Relaxed structures from a DFT study of NF3 adsorbed on Si(111), with one H on each top Si atom

They can include metastable forms and reference structures, such as a clean host or a free molecule. Learned potentials proposed many of the starting structures, and made any amorphous part.

A slab (F3H18NSi54), relaxed in r2SCAN+rVV10 with the first 27 atoms held:
76
Lattice="11.531 0 0 -5.7655 9.9862 0 0 0 27" pbc="T T F"
H 1.922 1.11 5
H 5.766 1.11 5
H 9.609 1.11 5
H 0 4.438 5
H 3.844 4.438 5
H 7.687 4.438 5
H -1.922 7.767 5
H 1.922 7.767 5
H 5.766 7.767 5
Si 1.922 1.11 6.496
Si 5.766 1.11 6.496
Si 9.609 1.11 6.496
Si 0 4.438 6.496
Si 3.844 4.438 6.496
Si 7.687 4.438 6.496
Si -1.922 7.767 6.496
Si 1.922 7.767 6.496
Si 5.766 7.767 6.496
Si 0 0 7.28
Si 3.844 0 7.28
Si 7.687 0 7.28
Si -1.922 3.329 7.28
Si 1.922 3.329 7.28
Si 5.766 3.329 7.28
Si -3.844 6.657 7.28
Si 0 6.657 7.28
Si 3.844 6.657 7.28
Si 0 0 9.631
Si -1.92 3.329 9.63
Si 1.921 3.329 9.63
Si 5.766 3.329 9.624
Si -3.843 6.658 9.63
Si 0 6.657 9.629
Si 3.843 6.658 9.63
Si -1.922 9.985 9.629
Si 1.923 9.985 9.63
Si 0.001 2.218 10.421
Si 3.846 2.219 10.409
Si 7.687 2.219 10.409
Si -1.921 5.548 10.417
Si 1.922 5.548 10.417
Si 5.766 5.546 10.409
Si -3.844 8.877 10.421
Si 0.001 8.876 10.417
Si 3.845 8.877 10.421
Si 0.001 2.219 12.776
Si 3.848 2.22 12.757
Si 7.685 2.22 12.757
Si -1.921 5.547 12.769
Si 1.923 5.547 12.769
Si 5.767 5.543 12.757
Si -3.842 8.876 12.775
Si 0.001 8.876 12.769
Si 3.844 8.876 12.776
Si 1.932 1.113 13.526
Si 5.767 1.11 13.525
Si 9.602 1.114 13.525
Si 0.002 4.439 13.534
Si 3.847 4.437 13.525
Si 7.688 4.437 13.525
Si -1.919 7.765 13.534
Si 1.922 7.765 13.534
Si 5.767 7.757 13.526
H 1.969 1.133 15.019
H 5.767 1.116 15.02
H 9.566 1.134 15.018
H 0.002 4.44 15.029
H 3.852 4.433 15.021
H 7.683 4.433 15.021
H 5.768 7.715 15.019
H -1.918 7.765 15.029
H 1.922 7.765 15.029
N -0.001 0.003 16.599
F -0.007 1.242 17.211
F -4.696 9.376 17.219
F 4.693 9.37 17.213

A slab (F3H18NSi54), relaxed in r2SCAN+rVV10 with the first 27 atoms held:
76
Lattice="11.531 0 0 -5.7655 9.9862 0 0 0 27" pbc="T T F"
H 1.922 1.11 5
H 5.766 1.11 5
H 9.609 1.11 5
H 0 4.438 5
H 3.844 4.438 5
H 7.687 4.438 5
H -1.922 7.767 5
H 1.922 7.767 5
H 5.766 7.767 5
Si 1.922 1.11 6.496
Si 5.766 1.11 6.496
Si 9.609 1.11 6.496
Si 0 4.438 6.496
Si 3.844 4.438 6.496
Si 7.687 4.438 6.496
Si -1.922 7.767 6.496
Si 1.922 7.767 6.496
Si 5.766 7.767 6.496
Si 0 0 7.28
Si 3.844 0 7.28
Si 7.687 0 7.28
Si -1.922 3.329 7.28
Si 1.922 3.329 7.28
Si 5.766 3.329 7.28
Si -3.844 6.657 7.28
Si 0 6.657 7.28
Si 3.844 6.657 7.28
Si 0.002 0 9.63
Si 3.842 0 9.63
Si 7.688 0 9.624
Si -1.921 3.33 9.63
Si 1.922 3.329 9.629
Si 5.765 3.33 9.63
Si -3.843 6.657 9.632
Si 0 6.656 9.63
Si 3.845 6.656 9.63
Si 0.001 2.219 10.417
Si 3.844 2.219 10.417
Si 7.688 2.217 10.408
Si -1.922 5.548 10.423
Si 1.923 5.547 10.417
Si 5.767 5.548 10.423
Si -3.843 8.875 10.422
Si 0.002 8.877 10.408
Si 3.843 8.877 10.408
Si 0.001 2.219 12.769
Si 3.845 2.219 12.769
Si 7.689 2.215 12.755
Si -1.92 5.547 12.778
Si 1.923 5.547 12.769
Si 5.767 5.548 12.778
Si -3.842 8.876 12.777
Si 0.005 8.878 12.755
Si 3.841 8.878 12.755
Si 1.924 1.11 13.534
Si 5.769 1.108 13.524
Si 9.609 1.108 13.524
Si 0.003 4.437 13.534
Si 3.844 4.437 13.534
Si 7.689 4.427 13.527
Si -1.911 7.772 13.527
Si 1.924 7.768 13.524
Si 5.758 7.772 13.527
H 1.924 1.112 15.03
H 5.775 1.105 15.02
H 9.603 1.104 15.02
H 0.005 4.436 15.03
H 3.842 4.435 15.03
H 7.69 4.378 15.02
H -1.868 7.796 15.02
H 1.924 7.775 15.02
H 5.715 7.797 15.02
N -3.844 6.66 16.55
F -2.771 6.044 17.165
F 6.617 6.042 17.167
F -3.845 7.899 17.161

A slab (F3H18NSi54), relaxed in r2SCAN+rVV10 with the first 27 atoms held:
76
Lattice="11.531 0 0 -5.7655 9.9862 0 0 0 27" pbc="T T F"
H 1.922 1.11 5
H 5.766 1.11 5
H 9.609 1.11 5
H 0 4.438 5
H 3.844 4.438 5
H 7.687 4.438 5
H -1.922 7.767 5
H 1.922 7.767 5
H 5.766 7.767 5
Si 1.922 1.11 6.496
Si 5.766 1.11 6.496
Si 9.609 1.11 6.496
Si 0 4.438 6.496
Si 3.844 4.438 6.496
Si 7.687 4.438 6.496
Si -1.922 7.767 6.496
Si 1.922 7.767 6.496
Si 5.766 7.767 6.496
Si 0 0 7.28
Si 3.844 0 7.28
Si 7.687 0 7.28
Si -1.922 3.329 7.28
Si 1.922 3.329 7.28
Si 5.766 3.329 7.28
Si -3.844 6.657 7.28
Si 0 6.657 7.28
Si 3.844 6.657 7.28
Si 3.834 -0.001 9.624
Si 7.7 0.025 9.635
Si 1.917 3.32 9.624
Si 5.758 3.324 9.644
Si 9.606 3.33 9.639
Si 0.015 6.666 9.595
Si 3.871 6.654 9.636
Si 7.686 6.653 9.638
Si 5.764 9.985 9.63
Si -0.006 2.216 10.423
Si 3.833 2.212 10.427
Si -1.897 5.561 10.383
Si 1.928 5.551 10.357
Si -3.848 8.871 10.422
Si 0.007 8.88 10.357
Si 3.845 8.876 10.42
Si 7.681 2.245 10.474
Si 5.786 5.527 10.475
Si -1.806 5.612 12.721
Si 1.882 5.558 12.678
Si -0.011 8.834 12.677
Si -0.02 2.212 12.777
Si 3.819 2.204 12.778
Si -3.859 8.861 12.775
Si 3.836 8.87 12.771
Si 7.641 2.135 12.851
Si 5.674 5.548 12.852
H 8.466 4.882 13.122
Si 5.706 0.997 13.517
Si 1.898 1.094 13.535
Si 0.033 4.434 13.518
Si 3.72 4.441 13.517
Si -1.909 7.793 13.516
Si 1.9 7.753 13.49
Si 9.608 1.089 13.575
Si 5.75 7.773 13.575
Si 7.005 4.04 14.069
H 5.686 0.857 15
H 1.901 1.094 15.029
H 0.144 4.498 15.002
H 3.588 4.494 15
H 1.86 7.729 14.984
H -1.798 7.861 14.999
H 9.642 1.055 15.067
F 5.902 3.406 15.088
H 5.741 7.818 15.067
F -2.25 4.047 15.477
F -3.314 5.979 15.473
N 7.978 4.589 15.574
